Relaxed crystal structures

K3FeO5 (I4/mcm), relaxed in r2SCAN+U:
{"group": "I4/mcm", "cell": {"a": 7.304, "c": 11.367}, "sites": [["K", "4a", 0, 0, 0.25], ["K", "8h", 0.677, 0.177, 0], ["Fe", "4b", 0, 0.5, 0.25], ["O", "4c", 0, 0, 0], ["O", "16l", 0.1287, 0.6287, 0.1651]]}

Li7Fe6O13 (R-3), relaxed in r2SCAN+U:
{"group": "R-3", "cell": {"a": 10.557, "c": 7.224}, "sites": [["Li", "18f", 0.1694, 0.122, 0.1731], ["Li", "3b", 0, 0, 0.5], ["Fe", "18f", 0.2493, 0.8984, 0.1563], ["O", "3a", 0, 0, 0], ["O", "18f", 0.0516, 0.19, 0.3412], ["O", "18f", 0.3069, 0.0712, 0.9889]]}

K13Fe4O17 (I-4), relaxed in r2SCAN+U:
{"group": "I-4", "cell": {"a": 13.858, "c": 6.779}, "sites": [["K", "8g", 0.0884, 0.1838, 0.3578], ["K", "8g", 0.0792, 0.1872, 0.8663], ["K", "8g", 0.3367, 0.1029, 0.0219], ["K", "2c", 0, 0.5, 0.25], ["Fe", "8g", 0.1992, 0.3873, 0.0142], ["O", "2a", 0, 0, 0], ["O", "8g", 0.3014, 0.4054, 0.1536], ["O", "8g", 0.0922, 0.3434, 0.1188], ["O", "8g", 0.1918, 0.4969, 0.8983], ["O", "8g", 0.2239, 0.3033, 0.84]]}

K13Fe4O17 (I-4), relaxed in r2SCAN+U:
{"group": "I-4", "cell": {"a": 12.904, "c": 7.657}, "sites": [["K", "8g", 0.1094, 0.1976, 0.3043], ["K", "8g", 0.1136, 0.1728, 0.838], ["K", "8g", 0.3769, 0.1048, 0.1031], ["K", "2c", 0, 0.5, 0.25], ["Fe", "8g", 0.2056, 0.3906, 0.0453], ["O", "2a", 0, 0, 0], ["O", "8g", 0.2047, 0.4263, 0.2603], ["O", "8g", 0.0876, 0.3969, 0.9476], ["O", "8g", 0.2733, 0.4719, 0.9072], ["O", "8g", 0.2521, 0.2658, 0.0663]]}
